Relaxed structures from a DFT study of an adatom of Se on free-standing monolayer WSe2 (2H) under 2% biaxial compression

They can include metastable forms and reference structures, such as a clean host or a free molecule. Learned potentials proposed many of the starting structures, and made any amorphous part.

A slab (Se73W36, charge +2), relaxed in r2SCAN+rVV10:
109
Lattice="19.3992 0 0 -9.6996 16.8002 0 0 0 19" pbc="T T F"
Se 0 1.88 6.742
Se 3.232 1.882 6.742
Se -6.46 13.058 6.738
Se 9.692 13.056 6.736
Se -4.834 15.862 6.736
Se 8.066 15.864 6.735
Se 6.469 1.873 6.751
Se 9.703 1.868 6.754
Se 12.929 1.869 6.754
Se 16.164 1.873 6.753
Se -1.62 4.672 6.757
Se 1.617 4.671 6.763
Se 4.852 4.671 6.757
Se 8.082 4.671 6.755
Se 11.317 4.672 6.752
Se 14.55 4.67 6.755
Se -3.231 7.472 6.757
Se 0.002 7.467 6.76
Se 3.23 7.469 6.76
Se 6.465 7.471 6.756
Se 9.701 7.466 6.755
Se 12.931 7.467 6.755
Se -4.846 10.262 6.755
Se -1.618 10.267 6.759
Se 1.617 10.27 6.759
Se 4.85 10.266 6.758
Se 8.079 10.263 6.754
Se 11.317 10.269 6.757
Se -3.233 13.069 6.761
Se 0.003 13.065 6.757
Se 3.229 13.066 6.756
Se 6.467 13.069 6.761
Se -8.082 15.872 6.787
Se -1.615 15.868 6.756
Se 1.617 15.87 6.753
Se 4.847 15.867 6.755
W 3.289 0.025 8.432
W 6.463 0.006 8.442
W 9.7 0 8.446
W 12.932 0.002 8.446
W 16.168 0.004 8.442
W 19.344 0.021 8.432
W -1.612 2.803 8.443
W 4.847 2.8 8.443
W 8.086 2.802 8.444
W 11.315 2.809 8.446
W 14.546 2.8 8.445
W -3.235 5.607 8.448
W 6.466 5.607 8.448
W 9.7 5.598 8.446
W 12.933 5.6 8.447
W 8.086 8.398 8.448
W 11.315 8.403 8.446
W 14.547 8.397 8.448
W -6.456 11.204 8.444
W -3.237 11.201 8.449
W 6.467 11.2 8.448
W 9.691 11.203 8.444
W -4.863 14.005 8.445
W -1.61 14 8.447
W 1.616 14.007 8.448
W 4.843 14 8.447
W 8.099 14.008 8.443
W 11.313 13.952 8.431
W 1.616 2.797 8.451
W -0.005 5.599 8.451
W 3.238 5.601 8.451
W -1.614 8.4 8.451
W 1.616 8.406 8.452
W 4.847 8.399 8.45
W -0.002 11.199 8.45
W 3.236 11.201 8.45
Se -8.079 15.884 10.034
Se -0.005 1.868 10.145
Se 3.238 1.87 10.145
Se 6.469 1.871 10.135
Se 9.702 1.869 10.136
Se 12.93 1.869 10.136
Se 16.165 1.871 10.134
Se -1.622 4.667 10.14
Se 1.617 4.668 10.141
Se 4.854 4.665 10.139
Se 8.083 4.668 10.137
Se 11.317 4.671 10.141
Se 14.549 4.667 10.138
Se -3.234 7.471 10.142
Se 0.001 7.467 10.143
Se 3.232 7.468 10.143
Se 6.468 7.47 10.141
Se 9.702 7.466 10.139
Se 12.93 7.467 10.139
Se -4.85 10.264 10.14
Se -1.62 10.269 10.142
Se 1.617 10.272 10.143
Se 4.852 10.268 10.142
Se 8.082 10.265 10.139
Se 11.316 10.271 10.132
Se -6.47 13.063 10.143
Se -3.237 13.073 10.134
Se 0.002 13.068 10.141
Se 3.231 13.069 10.141
Se 6.471 13.073 10.132
Se 9.701 13.063 10.143
Se -4.842 15.868 10.144
Se -1.619 15.871 10.135
Se 1.617 15.872 10.14
Se 4.851 15.869 10.135
Se 8.074 15.869 10.144
Se -8.075 15.951 12.265

A slab (Se73W36, charge +2, net moment 2 μB), relaxed in r2SCAN+rVV10:
109
Lattice="19.3992 0 0 -9.6996 16.8002 0 0 0 19" pbc="T T F"
Se -0.003 1.879 6.736
Se 3.236 1.879 6.736
Se 11.317 4.666 6.748
Se -6.456 13.057 6.736
Se 9.69 13.057 6.736
Se -4.836 15.862 6.736
Se 8.07 15.862 6.736
Se 6.469 1.867 6.751
Se 9.702 1.866 6.752
Se 12.931 1.866 6.752
Se 16.164 1.867 6.751
Se -1.618 4.67 6.753
Se 1.617 4.666 6.76
Se 4.852 4.67 6.753
Se 8.085 4.668 6.752
Se 14.549 4.668 6.752
Se -3.231 7.467 6.752
Se 0.001 7.467 6.755
Se 3.233 7.467 6.755
Se 6.465 7.467 6.752
Se 9.699 7.464 6.752
Se 12.934 7.464 6.752
Se -4.847 10.262 6.753
Se -1.615 10.265 6.755
Se 1.617 10.266 6.756
Se 4.849 10.265 6.755
Se 8.081 10.262 6.753
Se 11.317 10.263 6.751
Se -3.232 13.066 6.759
Se 0.002 13.065 6.755
Se 3.233 13.065 6.755
Se 6.467 13.066 6.76
Se -8.083 15.866 6.787
Se -1.612 15.866 6.752
Se 1.617 15.864 6.752
Se 4.846 15.866 6.753
W 3.283 0.028 8.43
W 9.703 -0.001 8.444
W 12.93 -0.001 8.444
W 19.35 0.028 8.431
W -1.613 2.8 8.441
W 1.617 2.787 8.445
W 4.847 2.8 8.44
W 8.084 2.8 8.442
W 11.317 2.803 8.443
W 14.549 2.8 8.442
W -3.234 5.601 8.445
W -0.003 5.601 8.446
W 3.237 5.601 8.446
W 6.468 5.602 8.444
W 9.704 5.597 8.443
W 12.93 5.597 8.443
W -4.848 8.397 8.444
W -1.617 8.399 8.447
W 1.617 8.4 8.448
W 4.851 8.399 8.447
W 8.082 8.397 8.445
W 11.317 8.398 8.442
W -6.464 11.201 8.44
W -3.233 11.196 8.446
W 0.001 11.199 8.448
W 3.233 11.199 8.448
W 6.467 11.196 8.446
W 9.698 11.202 8.441
W 11.316 13.942 8.431
W -4.86 14.005 8.444
W -1.613 14.001 8.446
W 1.617 14.001 8.447
W 4.847 14.001 8.446
W 8.094 14.005 8.445
W -3.233 16.796 8.44
W 6.467 16.796 8.441
Se -8.082 15.866 10.031
Se -0.005 1.869 10.143
Se 3.239 1.869 10.142
Se 6.468 1.867 10.131
Se 9.701 1.867 10.134
Se 12.932 1.867 10.134
Se 16.165 1.867 10.131
Se -1.619 4.665 10.135
Se 1.617 4.662 10.133
Se 4.853 4.665 10.135
Se 8.085 4.666 10.134
Se 11.317 4.666 10.138
Se 14.548 4.666 10.135
Se -3.234 7.465 10.138
Se 0 7.466 10.139
Se 3.234 7.466 10.139
Se 6.468 7.465 10.138
Se 9.701 7.464 10.134
Se 12.932 7.464 10.134
Se -4.851 10.264 10.135
Se -1.617 10.266 10.139
Se 1.617 10.266 10.14
Se 4.851 10.266 10.139
Se 8.085 10.264 10.135
Se 11.317 10.264 10.131
Se -6.465 13.06 10.142
Se -3.236 13.068 10.133
Se 0 13.066 10.139
Se 3.234 13.066 10.139
Se 6.47 13.068 10.133
Se 9.7 13.06 10.143
Se -4.843 15.869 10.142
Se -1.615 15.869 10.135
Se 1.617 15.867 10.138
Se 4.849 15.869 10.135
Se 8.078 15.869 10.143
Se -8.078 15.865 12.264

A slab (Se73W36, charge +1, net moment 1 μB), relaxed in r2SCAN+rVV10:
109
Lattice="19.3992 0 0 -9.6996 16.8002 0 0 0 19" pbc="T T F"
Se -0.002 1.879 6.739
Se 3.234 1.882 6.738
Se -6.459 13.058 6.737
Se 9.691 13.057 6.736
Se -4.835 15.862 6.735
Se 8.068 15.863 6.734
Se 6.469 1.87 6.751
Se 9.702 1.867 6.753
Se 12.931 1.868 6.752
Se 16.165 1.87 6.753
Se -1.619 4.672 6.753
Se 1.617 4.67 6.759
Se 4.852 4.671 6.754
Se 8.083 4.669 6.753
Se 11.317 4.669 6.752
Se 14.549 4.668 6.753
Se -3.231 7.469 6.756
Se 0.001 7.467 6.758
Se 3.231 7.469 6.757
Se 6.466 7.469 6.755
Se 9.7 7.466 6.753
Se 12.932 7.467 6.754
Se -4.846 10.262 6.753
Se -1.616 10.267 6.757
Se 1.617 10.268 6.758
Se 4.849 10.266 6.756
Se 8.08 10.263 6.753
Se 11.317 10.267 6.755
Se -3.232 13.067 6.759
Se 0.002 13.065 6.756
Se 3.231 13.066 6.755
Se 6.467 13.067 6.758
Se -8.082 15.869 6.784
Se -1.613 15.866 6.753
Se 1.617 15.867 6.754
Se 4.846 15.866 6.753
W 3.284 0.026 8.429
W 6.465 0 8.439
W 9.701 0 8.444
W 12.932 0.002 8.444
W 16.166 -0.002 8.44
W 19.35 0.022 8.429
W -1.612 2.804 8.44
W 1.616 2.795 8.444
W 4.847 2.801 8.439
W 8.085 2.801 8.442
W 11.316 2.804 8.443
W 14.547 2.8 8.442
W -3.235 5.603 8.445
W -0.004 5.599 8.447
W 3.237 5.601 8.446
W 6.467 5.604 8.444
W 9.7 5.599 8.443
W 12.933 5.6 8.444
W -1.615 8.401 8.448
W 1.616 8.403 8.448
W 4.849 8.399 8.447
W 8.085 8.399 8.444
W 11.316 8.4 8.443
W 14.548 8.398 8.445
W -6.458 11.203 8.441
W -3.235 11.199 8.446
W -0.001 11.2 8.448
W 3.235 11.201 8.447
W 6.467 11.198 8.445
W 9.693 11.203 8.441
W -4.859 14.005 8.441
W -1.612 14.001 8.445
W 1.616 14.003 8.446
W 4.845 14 8.444
W 8.095 14.007 8.44
W 11.314 13.951 8.43
Se -8.079 15.877 10.031
Se -0.005 1.868 10.139
Se 3.237 1.87 10.139
Se 6.468 1.869 10.13
Se 9.701 1.868 10.133
Se 12.932 1.869 10.133
Se 16.166 1.868 10.129
Se -1.62 4.667 10.135
Se 1.617 4.665 10.134
Se 4.853 4.665 10.134
Se 8.083 4.667 10.133
Se 11.317 4.669 10.135
Se 14.549 4.666 10.134
Se -3.233 7.468 10.137
Se 0.001 7.466 10.138
Se 3.233 7.467 10.138
Se 6.468 7.468 10.136
Se 9.701 7.466 10.135
Se 12.931 7.467 10.135
Se -4.85 10.264 10.136
Se -1.618 10.268 10.138
Se 1.618 10.269 10.138
Se 4.851 10.267 10.138
Se 8.083 10.265 10.135
Se 11.317 10.269 10.129
Se -6.468 13.063 10.138
Se -3.237 13.071 10.131
Se 0.001 13.067 10.138
Se 3.233 13.068 10.137
Se 6.472 13.071 10.129
Se 9.7 13.063 10.138
Se -4.843 15.869 10.139
Se -1.617 15.87 10.132
Se 1.617 15.87 10.136
Se 4.85 15.868 10.132
Se 8.076 15.869 10.139
Se -8.065 15.912 12.266

A slab (Se73W36), relaxed in r2SCAN+rVV10:
109
Lattice="19.3992 0 0 -9.6996 16.8002 0 0 0 19" pbc="T T F"
Se -0.002 1.879 6.731
Se 3.236 1.879 6.731
Se 6.466 1.866 6.748
Se 9.7 1.866 6.746
Se 12.933 1.866 6.746
Se 16.167 1.866 6.748
Se -1.617 4.67 6.746
Se 4.851 4.67 6.746
Se 8.083 4.667 6.746
Se 11.317 4.666 6.747
Se 14.55 4.667 6.746
Se -3.232 7.467 6.749
Se 0.001 7.467 6.749
Se 3.233 7.467 6.749
Se 6.466 7.467 6.749
Se 9.7 7.466 6.746
Se 12.934 7.466 6.746
Se -4.846 10.263 6.746
Se -1.615 10.266 6.749
Se 4.849 10.266 6.749
Se 8.08 10.263 6.746
Se 11.317 10.267 6.748
Se -6.457 13.058 6.731
Se 0.001 13.065 6.749
Se 3.233 13.065 6.749
Se 9.691 13.058 6.731
Se -4.837 15.862 6.731
Se -1.612 15.865 6.746
Se 1.617 15.865 6.749
Se 4.846 15.865 6.746
Se 8.071 15.863 6.731
Se 1.617 4.667 6.751
Se 1.617 10.266 6.752
Se -3.232 13.066 6.752
Se 6.466 13.066 6.751
Se -8.083 15.866 6.777
W 3.277 0.024 8.424
W 9.7 0 8.437
W 12.933 0 8.437
W 19.357 0.024 8.425
W -1.611 2.803 8.433
W 1.617 2.791 8.433
W 4.845 2.803 8.433
W 8.085 2.8 8.435
W 11.317 2.799 8.436
W 14.548 2.8 8.435
W -3.234 5.599 8.437
W -0.002 5.601 8.438
W 3.236 5.601 8.438
W 6.468 5.599 8.436
W 9.7 5.6 8.436
W 12.933 5.6 8.436
W -4.85 8.399 8.437
W -1.615 8.4 8.439
W 1.617 8.399 8.44
W 4.849 8.4 8.439
W 8.084 8.399 8.437
W 11.317 8.398 8.435
W -6.46 11.202 8.433
W -3.233 11.197 8.438
W 0 11.2 8.44
W 3.234 11.2 8.44
W 6.467 11.197 8.438
W 9.694 11.202 8.433
W -4.857 14.004 8.433
W -1.614 14.001 8.438
W 1.617 13.999 8.439
W 4.848 14.001 8.438
W 8.091 14.004 8.433
W 11.317 13.95 8.425
W -3.232 16.793 8.433
W 6.466 16.793 8.433
Se -8.082 15.866 10.029
Se -0.003 1.869 10.13
Se 3.237 1.869 10.13
Se 6.466 1.866 10.12
Se 9.7 1.867 10.125
Se 12.933 1.867 10.125
Se 16.167 1.866 10.12
Se -1.618 4.667 10.126
Se 1.617 4.661 10.122
Se 4.852 4.667 10.126
Se 8.084 4.666 10.125
Se 11.317 4.666 10.124
Se 14.549 4.666 10.125
Se -3.234 7.466 10.126
Se 0 7.465 10.129
Se 3.234 7.465 10.129
Se 6.468 7.466 10.126
Se 9.701 7.466 10.125
Se 12.932 7.466 10.125
Se -4.85 10.265 10.126
Se -1.617 10.267 10.129
Se 1.617 10.266 10.128
Se 4.851 10.267 10.129
Se 8.084 10.265 10.126
Se 11.317 10.268 10.12
Se -6.465 13.062 10.13
Se -3.237 13.069 10.122
Se 0 13.067 10.129
Se 3.234 13.067 10.129
Se 6.471 13.069 10.122
Se 9.699 13.062 10.13
Se -4.845 15.868 10.13
Se -1.615 15.868 10.126
Se 1.617 15.867 10.126
Se 4.849 15.867 10.126
Se 8.079 15.868 10.13
Se -8.08 15.866 12.269

A slab (Se73W36), relaxed in HSE06:
109
Lattice="19.3288 0 0 -9.6644 16.7392 0 0 0 19" pbc="T T F"
Se -0.002 1.871 6.73
Se 3.224 1.871 6.73
Se 6.442 1.859 6.743
Se 9.665 1.86 6.741
Se 12.885 1.86 6.74
Se 16.108 1.859 6.743
Se 1.611 4.65 6.747
Se 11.275 4.65 6.741
Se -1.612 4.653 6.741
Se 4.833 4.654 6.741
Se 8.054 4.65 6.741
Se 14.497 4.65 6.741
Se -3.22 7.44 6.743
Se 0.001 7.44 6.744
Se 3.221 7.44 6.744
Se 6.442 7.44 6.743
Se 9.664 7.439 6.741
Se 12.886 7.439 6.741
Se -4.829 10.227 6.741
Se -1.609 10.229 6.744
Se 1.611 10.229 6.746
Se 4.831 10.229 6.744
Se 8.051 10.227 6.741
Se 11.276 10.23 6.743
Se -6.435 13.012 6.729
Se -3.221 13.019 6.746
Se 0.001 13.018 6.743
Se 3.221 13.018 6.744
Se 6.443 13.019 6.747
Se 9.657 13.012 6.73
Se -4.821 15.806 6.729
Se -1.607 15.808 6.741
Se 1.611 15.808 6.743
Se 4.829 15.808 6.741
Se 8.043 15.806 6.729
Se -8.053 15.809 6.773
W 3.261 0.022 8.42
W 9.665 0.001 8.427
W 12.885 0.001 8.427
W 19.29 0.022 8.42
W -1.606 2.793 8.426
W 1.611 2.782 8.427
W 4.828 2.794 8.425
W 8.055 2.79 8.426
W 11.275 2.789 8.426
W 14.495 2.79 8.426
W -3.222 5.58 8.427
W -0.002 5.581 8.429
W 3.224 5.581 8.429
W 6.444 5.58 8.428
W 9.664 5.58 8.427
W 12.886 5.58 8.426
W -4.833 8.369 8.427
W -1.61 8.37 8.43
W 1.611 8.369 8.43
W 4.832 8.37 8.43
W 8.054 8.369 8.428
W 11.275 8.368 8.426
W -6.437 11.162 8.426
W -3.221 11.156 8.429
W 0 11.16 8.43
W 3.222 11.16 8.43
W 6.443 11.157 8.429
W 9.659 11.161 8.426
W 1.611 13.948 8.429
W 11.276 13.904 8.42
W -4.839 13.953 8.426
W -1.608 13.951 8.429
W 4.83 13.951 8.429
W 8.061 13.954 8.426
W -3.22 16.733 8.425
W 6.442 16.733 8.425
Se -8.053 15.809 10.027
Se -0.004 1.864 10.12
Se 3.226 1.863 10.119
Se 6.442 1.859 10.109
Se 9.664 1.86 10.113
Se 12.886 1.861 10.113
Se 16.108 1.859 10.109
Se 1.611 4.646 10.111
Se 8.054 4.649 10.113
Se 11.275 4.65 10.112
Se 14.496 4.649 10.113
Se -1.613 4.651 10.114
Se 4.834 4.651 10.114
Se -3.222 7.439 10.113
Se 0 7.439 10.116
Se 3.222 7.439 10.116
Se 6.444 7.439 10.114
Se 9.665 7.439 10.113
Se 12.885 7.439 10.113
Se -4.832 10.227 10.114
Se -1.611 10.229 10.116
Se 1.611 10.229 10.115
Se 4.833 10.23 10.116
Se 8.054 10.228 10.114
Se 11.276 10.23 10.109
Se -6.441 13.014 10.119
Se -3.224 13.021 10.11
Se 0 13.02 10.116
Se 3.222 13.02 10.116
Se 6.446 13.021 10.111
Se 9.663 13.014 10.119
Se -4.826 15.81 10.119
Se -1.609 15.81 10.114
Se 1.611 15.81 10.113
Se 4.831 15.81 10.114
Se 8.048 15.811 10.119
Se -8.052 15.809 12.271

A slab (Se73W36, charge -1, net moment 1 μB), relaxed in r2SCAN+rVV10:
109
Lattice="19.3992 0 0 -9.6996 16.8002 0 0 0 19" pbc="T T F"
Se 0 1.861 6.635
Se 3.233 1.861 6.635
Se 6.466 1.865 6.639
Se 9.699 1.864 6.64
Se 12.933 1.864 6.64
Se 16.166 1.865 6.638
Se -1.614 4.665 6.639
Se 1.617 4.66 6.642
Se 4.848 4.665 6.639
Se 8.082 4.665 6.64
Se 11.316 4.665 6.641
Se 14.55 4.665 6.64
Se -3.232 7.465 6.642
Se 0.001 7.465 6.642
Se 3.233 7.465 6.642
Se 6.466 7.465 6.642
Se 9.699 7.465 6.64
Se 12.933 7.465 6.64
Se -4.848 10.267 6.639
Se -1.616 10.265 6.642
Se 1.617 10.265 6.643
Se 4.85 10.265 6.642
Se 8.082 10.267 6.638
Se 11.316 10.265 6.638
Se -6.469 13.067 6.634
Se -3.238 13.068 6.641
Se -0.001 13.065 6.642
Se 3.234 13.065 6.642
Se 6.471 13.068 6.64
Se 9.703 13.067 6.634
Se -8.083 15.865 6.594
Se -4.854 15.867 6.635
Se -1.618 15.863 6.639
Se 1.616 15.864 6.642
Se 4.851 15.863 6.638
Se 8.087 15.867 6.635
W 6.467 -0.001 8.326
W 16.165 -0.001 8.326
W 1.617 2.791 8.327
W 4.851 2.798 8.326
W 8.082 2.798 8.328
W 11.316 2.798 8.329
W 14.55 2.798 8.328
W 17.781 2.798 8.326
W -3.231 5.597 8.329
W 0.001 5.597 8.33
W 3.232 5.597 8.33
W 6.464 5.597 8.329
W 9.699 5.598 8.329
W 12.933 5.598 8.329
W -4.85 8.401 8.329
W -1.616 8.399 8.331
W 1.617 8.398 8.331
W 4.849 8.399 8.33
W 8.083 8.401 8.328
W 11.316 8.399 8.327
W -3.234 11.2 8.33
W 0 11.198 8.331
W 3.233 11.198 8.331
W 6.467 11.2 8.329
W 9.7 11.197 8.325
W 12.932 11.197 8.326
W -8.083 14.025 8.317
W -4.857 14.002 8.326
W -1.619 13.998 8.33
W 1.617 13.997 8.33
W 4.852 13.998 8.329
W 8.09 14.002 8.326
W -9.676 16.785 8.318
W -6.49 16.785 8.318
W -0.002 16.797 8.329
W 3.235 16.797 8.329
Se 0.001 1.854 10.019
Se 3.232 1.854 10.019
Se 6.464 1.863 10.016
Se 9.698 1.865 10.018
Se 12.934 1.865 10.018
Se 16.169 1.863 10.016
Se -1.614 4.661 10.019
Se 1.617 4.655 10.017
Se 4.847 4.661 10.018
Se 8.082 4.664 10.018
Se 11.316 4.665 10.017
Se 14.55 4.663 10.018
Se -3.234 7.464 10.017
Se 0 7.463 10.02
Se 3.233 7.463 10.02
Se 6.467 7.465 10.017
Se 9.7 7.466 10.017
Se 12.932 7.466 10.017
Se -4.852 10.269 10.018
Se -1.618 10.266 10.02
Se 1.617 10.265 10.02
Se 4.852 10.267 10.019
Se 8.086 10.27 10.018
Se 11.316 10.268 10.015
Se -6.476 13.071 10.018
Se -3.242 13.07 10.017
Se -0.002 13.066 10.019
Se 3.236 13.066 10.019
Se 6.476 13.07 10.016
Se 9.709 13.071 10.018
Se -8.082 15.864 10.036
Se -4.86 15.87 10.019
Se -1.622 15.865 10.018
Se 1.617 15.866 10.017
Se 4.855 15.865 10.018
Se 8.093 15.87 10.018
Se -8.072 15.857 12.406

A slab (Se73W36, charge -1, net moment 1 μB), relaxed in HSE06:
109
Lattice="19.3288 0 0 -9.6644 16.7392 0 0 0 19" pbc="T T F"
Se 0.001 1.853 6.631
Se 3.221 1.854 6.631
Se 6.443 1.86 6.631
Se 9.664 1.859 6.632
Se 12.886 1.859 6.632
Se 16.108 1.86 6.631
Se -1.608 4.648 6.631
Se 1.611 4.644 6.634
Se 4.83 4.649 6.631
Se 8.053 4.65 6.632
Se 11.275 4.65 6.633
Se 14.497 4.65 6.632
Se -3.221 7.44 6.634
Se 0.001 7.439 6.634
Se 3.221 7.439 6.634
Se 6.442 7.44 6.634
Se 9.664 7.44 6.632
Se 12.886 7.44 6.632
Se -4.832 10.232 6.631
Se -1.611 10.23 6.634
Se 1.611 10.229 6.635
Se 4.832 10.23 6.634
Se 8.054 10.232 6.631
Se 11.275 10.23 6.631
Se -6.448 13.024 6.631
Se -3.226 13.022 6.634
Se -0.001 13.019 6.634
Se 3.222 13.019 6.634
Se 6.448 13.022 6.633
Se 9.67 13.023 6.631
Se -8.053 15.809 6.59
Se -4.838 15.811 6.631
Se -1.613 15.808 6.631
Se 1.611 15.808 6.634
Se 4.834 15.808 6.632
Se 8.06 15.811 6.631
W 6.444 0.003 8.315
W 9.662 -0.001 8.317
W 12.888 -0.001 8.317
W 16.106 0.002 8.315
W 1.611 2.783 8.317
W 4.835 2.789 8.315
W 8.053 2.789 8.316
W 11.275 2.789 8.317
W 14.497 2.789 8.316
W 17.715 2.789 8.316
W -3.22 5.578 8.317
W 0.001 5.578 8.318
W 3.22 5.578 8.318
W 6.441 5.578 8.317
W 9.664 5.58 8.317
W 12.886 5.58 8.317
W -4.832 8.372 8.317
W -1.61 8.37 8.319
W 1.611 8.369 8.319
W 4.832 8.37 8.319
W 8.054 8.372 8.317
W 11.275 8.37 8.316
W -3.222 11.161 8.318
W 0 11.159 8.319
W 3.222 11.159 8.319
W 6.444 11.161 8.318
W 9.666 11.157 8.315
W 12.884 11.157 8.315
W -1.613 13.949 8.318
W 1.611 13.949 8.319
W 4.835 13.949 8.318
W -8.053 13.98 8.312
W -4.838 13.953 8.317
W 8.059 13.952 8.317
W -9.638 16.724 8.311
W -6.469 16.724 8.312
Se 0 1.85 10.005
Se 3.221 1.85 10.005
Se 6.441 1.859 10.001
Se 9.663 1.86 10.002
Se 12.887 1.86 10.002
Se 16.109 1.859 10.001
Se -1.609 4.645 10.003
Se 1.611 4.641 10.002
Se 4.83 4.645 10.003
Se 8.053 4.649 10.002
Se 11.275 4.65 10.001
Se 14.497 4.649 10.002
Se -3.222 7.439 10.002
Se 0 7.437 10.003
Se 3.221 7.438 10.004
Se 6.444 7.439 10.002
Se 9.665 7.441 10.002
Se 12.885 7.441 10.002
Se -4.835 10.234 10.003
Se -1.612 10.231 10.004
Se 1.611 10.229 10.004
Se 4.834 10.231 10.004
Se 8.056 10.233 10.003
Se 11.275 10.231 10.001
Se -6.451 13.025 10.005
Se -3.229 13.024 10.002
Se -0.002 13.02 10.004
Se 3.223 13.02 10.004
Se 6.451 13.024 10.002
Se 9.673 13.024 10.005
Se -8.053 15.809 10.034
Se -4.841 15.814 10.005
Se -1.616 15.809 10.003
Se 1.611 15.81 10.002
Se 4.837 15.809 10.003
Se 8.063 15.814 10.005
Se -8.034 15.806 12.41

A slab (Se73W36, charge -2), relaxed in r2SCAN+rVV10:
109
Lattice="19.3992 0 0 -9.6996 16.8002 0 0 0 19" pbc="T T F"
Se -8.081 15.863 6.487
Se 0.002 1.838 6.619
Se 3.234 1.838 6.618
Se 6.469 1.864 6.6
Se 9.701 1.863 6.601
Se 12.935 1.863 6.601
Se 16.166 1.864 6.601
Se 1.618 4.647 6.604
Se -1.609 4.659 6.6
Se 4.845 4.659 6.6
Se 8.084 4.663 6.601
Se 11.318 4.663 6.602
Se 14.552 4.663 6.601
Se -3.231 7.463 6.604
Se 0.002 7.46 6.604
Se 3.234 7.461 6.604
Se 6.468 7.463 6.604
Se 9.701 7.464 6.601
Se 12.935 7.464 6.601
Se -4.849 10.27 6.6
Se -1.617 10.265 6.604
Se 1.618 10.263 6.602
Se 4.853 10.265 6.604
Se 8.085 10.271 6.6
Se 11.318 10.262 6.6
Se -6.486 13.077 6.618
Se -3.245 13.071 6.604
Se -0.001 13.064 6.604
Se 3.238 13.064 6.604
Se 6.482 13.072 6.604
Se 9.723 13.077 6.618
Se -4.871 15.875 6.618
Se -1.621 15.86 6.6
Se 1.618 15.863 6.604
Se 4.858 15.86 6.6
Se 8.107 15.876 6.619
W 6.478 0.008 8.292
W 16.158 0.009 8.293
W 1.618 2.787 8.296
W 4.866 2.798 8.293
W 8.085 2.797 8.29
W 11.318 2.796 8.29
W 14.551 2.797 8.29
W 17.769 2.799 8.293
W -3.227 5.594 8.29
W 0.006 5.591 8.292
W 3.23 5.591 8.292
W 6.463 5.594 8.29
W 9.701 5.597 8.29
W 12.935 5.597 8.29
W -4.848 8.402 8.29
W -1.614 8.397 8.291
W 1.618 8.398 8.292
W 4.851 8.397 8.291
W 8.085 8.402 8.29
W 11.318 8.397 8.29
W -3.234 11.203 8.292
W 0.003 11.196 8.291
W 3.234 11.196 8.292
W 6.47 11.203 8.292
W 9.707 11.183 8.293
W 12.929 11.182 8.292
W -4.856 14.001 8.296
W -1.622 13.995 8.292
W 1.618 13.996 8.291
W 4.858 13.995 8.292
W 8.093 14.001 8.296
W -8.081 14.106 8.297
W -9.602 16.742 8.297
W -6.56 16.742 8.297
W -0.003 16.794 8.29
W 3.24 16.794 8.29
Se -0.001 1.843 9.982
Se 3.237 1.843 9.982
Se 6.47 1.864 9.983
Se 9.7 1.864 9.979
Se 12.935 1.864 9.979
Se 16.165 1.865 9.983
Se 1.618 4.648 9.984
Se -1.611 4.659 9.984
Se 4.847 4.659 9.984
Se 8.085 4.662 9.979
Se 11.318 4.663 9.978
Se 14.551 4.662 9.979
Se -3.232 7.463 9.976
Se 0.002 7.461 9.98
Se 3.234 7.461 9.98
Se 6.469 7.463 9.976
Se 9.702 7.464 9.979
Se 12.934 7.464 9.979
Se -4.849 10.269 9.984
Se -1.617 10.265 9.979
Se 1.618 10.263 9.98
Se 4.853 10.265 9.98
Se 8.086 10.269 9.984
Se 11.318 10.261 9.983
Se -6.483 13.071 9.982
Se -3.244 13.071 9.984
Se -0.001 13.064 9.979
Se 3.237 13.064 9.979
Se 6.481 13.071 9.984
Se 9.72 13.072 9.982
Se -4.864 15.875 9.982
Se -1.621 15.861 9.984
Se 1.618 15.864 9.976
Se 4.857 15.862 9.984
Se 8.101 15.875 9.982
Se -8.081 15.864 10.117
Se -8.084 15.868 12.513
